Relaxed structures: GaAs0.9375Sb0.0625/Si0.125Ge0.875 on Ge(110)

Each layer is strained to the substrate's lattice, and an alloy is one quasirandom cell.

A superlattice of the two layers (As30Ga32Ge56Sb2Si8), relaxed in r2SCAN:
128
Lattice="7.9903 0 0 0 11.3 0 0 0 31.9734" pbc="T T T"
As 1.999 4.201 0.996
As 5.993 4.196 1.034
Ga 0.009 5.622 0.977
Ga 3.987 5.625 0.97
As 1.999 9.842 1.035
As 5.992 9.836 0.997
Ga 0.005 11.277 0.986
Ga 3.991 11.28 1.003
Ga 5.993 8.313 2.909
As 0.018 1.364 3.017
As 3.977 1.366 3.028
Ga 1.998 2.785 2.996
Ga 5.993 2.756 3.031
As 0.018 6.951 3.024
As 3.978 6.95 3.022
Ga 1.998 8.393 3.022
Ga 0.088 0.014 5.044
Ga 3.907 0.014 5.048
As 1.997 4.167 5.031
As 5.993 4.167 5.038
Ga 3.995 5.581 5.05
As 1.997 9.818 5.03
Sb 5.993 9.815 5.008
Ga 0 5.581 5.051
Ga 5.993 2.762 7.047
Ga 1.997 8.414 7.05
As 0.015 1.365 7.077
As 3.98 1.366 7.075
Ga 1.997 2.782 7.062
As 0.017 6.97 7.072
As 3.979 6.969 7.073
Ga 5.993 8.338 7.121
As 1.997 4.167 9.057
As 5.994 4.166 9.055
Ga 0.013 5.563 9.066
Ga 3.982 5.562 9.069
As 1.997 9.82 9.056
As 5.993 9.817 9.052
Ga 0.004 11.237 9.076
Ga 3.991 11.235 9.067
Ga 5.992 8.336 10.98
As 0.014 1.368 11.079
As 3.981 1.37 11.06
Ga 1.998 2.785 11.055
Ga 5.992 2.766 11.065
As 0.016 6.97 11.061
As 3.978 6.968 11.066
Ga 1.997 8.414 11.061
Ga 3.906 0.005 13.08
As 1.996 4.163 13.079
As 5.994 4.162 13.071
Ga 3.996 5.579 13.094
Ga 7.989 5.574 13.08
As 1.998 9.811 13.073
Sb 5.989 9.804 13.092
Ga 0.085 11.298 13.106
As 0.017 1.386 15.137
As 3.977 1.41 15.082
Ga 5.994 2.816 15.121
As 0.015 7.001 15.088
As 3.98 7.011 15.109
Ga 1.99 8.475 15.138
Ga 1.995 2.844 15.151
Ga 6 8.39 15.251
Ge 3.992 0.025 17.114
Si 0.005 0.064 17.141
Ge 1.993 4.26 17.111
Ge 5.997 4.26 17.078
Ge 0.01 5.668 17.141
Ge 1.957 9.954 17.077
Ge 6.035 9.951 17.112
Ge 3.985 5.659 17.153
Si 0.008 1.464 19.059
Ge 3.988 1.489 19.078
Ge 1.963 2.882 19.126
Ge 6.026 2.859 19.085
Ge 0.008 7.153 19.087
Ge 3.988 7.16 19.084
Ge 1.993 8.588 19.113
Ge 5.997 8.562 19.118
Ge 0.027 0.064 21.033
Ge 3.967 0.042 21.058
Si 1.989 4.292 21.073
Ge 6.001 4.293 21.066
Ge 0.029 5.692 21.055
Ge 3.966 5.686 21.051
Si 1.992 9.965 21.074
Ge 5.998 9.966 21.094
Ge 3.984 1.484 23.036
Ge 1.99 2.909 23.036
Ge 0.011 7.13 23.036
Ge 3.985 7.136 23.04
Ge 1.989 8.575 23.036
Ge 0.009 1.461 23.06
Ge 5.997 2.877 23.055
Ge 6.002 8.542 23.067
Si 0.005 0.094 25.049
Ge 3.99 0.071 25.031
Ge 1.994 4.3 25.047
Ge 5.997 4.299 25.048
Ge 0.007 5.72 25.031
Ge 3.99 5.714 25.033
Ge 1.965 9.987 25.048
Ge 6.026 9.985 25.049
Si 0.009 1.46 26.983
Ge 3.986 1.483 27.023
Ge 1.964 2.881 27.048
Ge 6.025 2.852 27.032
Ge 0.011 7.131 27.025
Ge 3.986 7.139 27.014
Ge 5.998 8.538 27.025
Ge 1.994 8.57 27.054
Ge 0.029 0.076 28.952
Ge 3.968 0.052 29.002
Si 1.991 4.303 28.999
Ge 6.001 4.305 29.011
Ge 0.031 5.7 29.005
Ge 3.966 5.691 28.986
Si 1.993 9.976 29.008
Ge 5.999 9.978 28.992
Ge 1.998 2.854 30.923
Ge 1.996 8.52 30.931
Ge 5.995 8.491 30.924
Ge 0.01 1.429 30.997
Ge 3.986 1.429 31.021
Ge 5.993 2.829 30.964
Ge 0.009 7.09 31.014
Ge 3.987 7.088 30.998
